Relaxed point defects in HfZrO4 (P21/c)

Each is one defect in a periodic cell, named by the atoms that it adds and removes. Nearby atoms may have rearranged, and its site needn't be the most stable one. Unless it was free, the lattice is the bulk crystal's, which may come from another functional.

Zr in place of one Hf atom (Hf11O48Zr13, charge -2), loosely relaxed in r2SCAN:
72
Lattice="0 -9.7062 0 8.0763 -4.8531 -5.3796 9.4262 0 5.397" pbc="T T T"
Hf 8.084 -9.722 -5.374
O 6.871 -11.186 -4.512
O 6.834 -6.324 -4.55
O 8.209 -8.74 -3.536
O 11.173 -8.269 -3.487
O 5.297 -8.2 -3.477
O 5.227 -3.327 -3.467
O 7.971 -3.993 -3.351
O 11.27 -13.059 -3.312
Zr 9.88 -4.757 -2.831
Zr 4.05 -9.675 -2.676
Zr 9.887 -9.714 -2.68
Hf 12.797 -7.255 -2.665
Hf 7.005 -7.222 -2.711
Hf 6.904 -12.147 -2.634
O 8.622 -11.2 -1.883
O 2.819 -6.349 -1.854
O 8.652 -6.346 -1.859
O 5.753 -5.791 -1.857
O 11.596 -5.802 -1.865
O 5.713 -10.64 -1.817
O 11.598 -10.635 -1.837
O 7.045 -8.228 -0.856
O 15.827 -13.597 -0.795
O 12.922 -13.054 -0.826
O 4.127 -8.805 -0.758
O 9.996 -8.791 -0.795
O 15.848 -8.769 -0.776
O 12.91 -8.23 -0.828
O 4.178 -3.93 -0.814
O 10.001 -3.872 -0.81
O 7.035 -3.344 -0.76
Hf 11.665 -4.808 -0.069
Zr 14.598 -12.159 0.037
Zr 8.766 -12.133 -0.002
Hf 5.851 -9.684 0.041
Hf 11.693 -9.699 0.015
Zr 8.747 -7.271 -0.016
Zr 14.618 -7.247 0.023
Hf 5.807 -4.882 0.014
Zr 2.926 -2.46 0.012
Zr 0.154 -9.606 0.067
Zr 2.754 -7.481 0.117
O 7.53 -10.608 0.815
O 13.354 -10.62 0.843
O 4.601 -6.317 0.835
O 10.431 -6.28 0.77
O 1.646 -5.836 0.839
O 7.497 -5.799 0.836
O 13.327 -5.785 0.806
O 10.468 -11.163 0.856
O 4.619 -1.461 0.857
O 1.613 -1.196 0.883
O 11.811 -8.701 1.834
O 11.767 -3.908 1.848
O 6.004 -8.705 1.864
O 8.911 -8.188 1.877
O 5.946 -3.9 1.869
O 8.883 -3.343 1.892
Hf 10.613 -7.18 2.635
Zr 7.717 -9.682 2.731
Hf 4.805 -7.193 2.661
Zr 13.429 -4.892 2.717
Zr 7.643 -4.82 2.7
Hf 10.564 -2.419 2.711
O 12.22 -11.185 3.526
O 9.348 -5.768 3.52
O 6.419 -1.49 3.503
O 9.351 -0.97 3.525
O 6.446 -6.297 3.562
O 10.558 -8.213 4.352
O 10.683 -3.438 4.527

Zr in place of one Hf atom (Hf11O48Zr13, charge -1, atomic moments summing to 0.8 μB), loosely relaxed in r2SCAN:
72
Lattice="0 -9.7062 0 8.0763 -4.8531 -5.3796 9.4262 0 5.397" pbc="T T T"
O 6.84 -11.153 -4.532
O 6.817 -6.337 -4.531
O 8.141 -13.589 -3.467
O 11.107 -13.056 -3.506
O 8.18 -8.741 -3.532
O 5.275 -8.222 -3.49
O 11.129 -8.232 -3.492
O 5.272 -3.351 -3.499
Hf 6.943 -12.116 -2.686
Zr 4.028 -9.705 -2.683
Zr 9.872 -9.703 -2.686
Hf 6.949 -7.281 -2.685
Hf 12.78 -7.272 -2.68
Zr 9.847 -4.84 -2.711
O 8.616 -11.182 -1.877
O 8.615 -6.347 -1.874
O 5.71 -10.659 -1.84
O 11.547 -10.669 -1.842
O 5.729 -5.813 -1.846
O 11.573 -5.81 -1.844
O 15.814 -13.539 -0.837
O 12.882 -13.081 -0.835
O 4.162 -8.755 -0.802
O 9.992 -8.766 -0.802
O 15.824 -8.771 -0.795
O 7.057 -8.241 -0.835
O 12.884 -8.246 -0.837
O 4.16 -3.925 -0.813
O 9.997 -3.906 -0.792
O 7.046 -3.372 -0.83
Zr 8.746 -12.129 0.005
Zr 14.576 -12.127 0.01
Hf 5.834 -9.705 0.02
Hf 11.661 -9.709 0.012
Zr 2.921 -7.265 -0.01
Zr 8.745 -7.276 0.006
Zr 14.569 -7.287 0.021
Hf 5.828 -4.842 -0.002
Hf 11.655 -4.847 -0.009
Zr 2.914 -2.425 0.001
O 10.444 -11.179 0.84
O 7.494 -10.647 0.802
O 13.33 -10.626 0.823
O 4.605 -6.305 0.848
O 10.433 -6.311 0.845
O 1.665 -5.781 0.805
O 7.497 -5.787 0.812
O 13.327 -5.797 0.812
O 4.608 -1.471 0.845
O 1.675 -1.013 0.845
O 5.916 -8.743 1.854
O 11.761 -8.739 1.856
O 8.875 -8.207 1.885
O 5.942 -3.884 1.852
O 11.778 -3.894 1.851
O 8.873 -3.371 1.887
Zr 7.643 -9.714 2.721
Hf 4.709 -7.281 2.69
Hf 10.54 -7.271 2.694
Zr 7.617 -4.849 2.697
Zr 13.461 -4.847 2.693
Hf 10.545 -2.436 2.695
O 12.216 -11.201 3.51
O 6.361 -6.322 3.502
O 12.214 -6.331 3.501
O 9.311 -5.811 3.543
O 6.383 -1.497 3.516
O 9.349 -0.964 3.481
O 10.673 -8.215 4.541
O 10.649 -3.398 4.543
Zr 9.419 -9.702 5.393
Hf 9.42 -4.849 5.393

Zr in place of one Hf atom (Hf23O96Zr25, charge +2), relaxed in r2SCAN:
144
Lattice="4.4843 4.8531 -10.7708 -11.6684 4.8531 -0.0116 7.184 4.8531 10.7824" pbc="T T T"
O -5.43 8.785 -9.996
O -2.544 8.21 -9.931
O 4.299 5.405 -8.87
O 1.638 6.347 -8.891
Hf -2.421 7.225 -8.093
Zr -5.26 9.571 -8.068
Hf 3.224 7.32 -8.036
O -0.791 8.209 -7.271
O -6.567 8.185 -7.207
O -3.647 8.723 -7.22
O 2.087 3.851 -7.134
O 0.567 5.802 -6.203
O -2.358 6.314 -6.222
O 3.437 6.319 -6.226
O -5.249 10.603 -6.227
Zr 5.149 7.244 -5.454
Hf -3.594 4.855 -5.38
Zr -0.675 7.278 -5.38
Hf 2.23 9.717 -5.375
Hf 2.215 4.875 -5.344
Zr -6.477 7.293 -5.314
Hf -3.579 9.708 -5.349
O -1.928 3.914 -4.569
O 3.902 3.931 -4.562
O 6.835 8.232 -4.601
O -1.915 8.777 -4.558
O 3.927 8.764 -4.627
O 0.977 3.409 -4.534
O 1.015 8.243 -4.536
O -4.806 8.253 -4.506
O -3.493 5.814 -3.523
O 2.337 5.82 -3.499
O 5.285 6.349 -3.539
O -6.373 6.351 -3.458
O -0.556 6.354 -3.489
O 2.367 10.639 -3.53
O -3.47 10.679 -3.533
O -0.539 11.181 -3.527
Hf 6.947 7.313 -2.795
Hf 1.126 2.482 -2.732
Zr -7.643 4.862 -2.69
Zr -1.803 4.861 -2.689
Zr 4.046 4.877 -2.687
Hf -4.695 7.281 -2.652
Hf 1.112 7.292 -2.676
Zr -1.771 9.707 -2.686
Zr 4.077 9.656 -2.721
Hf 1.149 12.065 -2.715
O -3.039 3.343 -1.896
O 2.808 3.369 -1.897
O -5.954 3.885 -1.854
O -3.028 8.233 -1.866
O 2.802 8.209 -1.882
O 8.598 8.186 -1.85
O 5.752 8.737 -1.864
O -0.11 3.901 -1.847
O -5.956 8.74 -1.831
O -0.101 8.779 -1.829
O 6.968 6.286 -0.911
O 1.255 1.543 -0.833
O -7.507 5.785 -0.795
O -1.687 5.776 -0.788
O 4.14 5.775 -0.783
O -4.606 6.335 -0.809
O 1.203 6.34 -0.823
O 4.186 10.623 -0.831
O -1.661 10.72 -0.787
O 1.233 11.186 -0.832
Zr 8.505 7.121 -0.053
Zr -2.9 2.409 -0.022
Zr 2.968 2.477 -0.01
Hf -5.826 4.833 -0.009
Hf 5.782 4.814 0.036
Hf -0.005 4.852 0.002
Zr -2.906 7.288 0.016
Zr 2.896 7.29 0.013
Hf -0.003 9.728 0.031
Hf 5.85 9.697 -0.004
Zr 2.964 12.097 -0.014
O -1.183 3.315 0.848
O -4.135 3.928 0.804
O 1.696 3.948 0.781
O 4.609 8.237 0.831
O -4.125 8.847 0.789
O 1.667 8.802 0.832
O 7.545 8.755 0.8
O -7.049 8.224 0.875
O -1.223 8.256 0.854
O 10.766 9.011 1.48
O 5.977 5.86 1.838
O 0.096 10.754 1.846
O -5.77 5.796 1.852
O 0.079 5.797 1.866
O 3.037 6.341 1.893
O -8.702 6.359 1.879
O -2.816 6.374 1.904
O 5.947 10.618 1.859
O 3.039 11.217 1.898
O -2.719 11.312 1.855
Zr 1.776 4.847 2.677
Zr -4.088 4.886 2.686
Hf -6.994 7.251 2.725
Hf -1.126 7.29 2.705
Hf 4.698 7.305 2.688
Zr -4.036 9.726 2.699
Zr 1.785 9.736 2.719
Zr 7.646 9.663 2.72
Hf -1.106 12.129 2.858
O 0.549 3.243 3.39
O -2.374 3.903 3.533
O 3.468 3.888 3.528
O -5.293 8.23 3.471
O 0.538 8.236 3.507
O 6.371 8.212 3.519
O -2.343 8.787 3.531
O 3.476 8.768 3.533
O 4.804 6.323 4.536
O -3.923 5.796 4.576
O 1.884 5.769 4.564
O -6.848 6.32 4.555
O -1.035 6.335 4.551
O 1.915 10.643 4.614
O -3.908 10.655 4.576
O -1.002 11.185 4.606
Hf 3.578 4.869 5.352
Zr -5.157 7.299 5.38
Zr 0.668 7.287 5.39
Zr 6.478 7.271 5.404
Hf -2.258 9.692 5.416
O 5.24 3.919 6.192
O -3.462 8.227 6.228
O 2.365 8.229 6.23
O -0.574 8.779 6.209
O 3.662 5.794 7.229
O 0.791 6.341 7.268
O 6.631 6.333 7.295
O -2.148 10.675 7.252
Zr 5.314 4.865 8.071
Hf 2.453 7.287 8.083
O -1.728 8.236 8.896
O -4.645 8.666 8.855
O 2.593 6.306 9.932
O 5.548 5.751 9.956
Zr -4.303 9.696 10.526
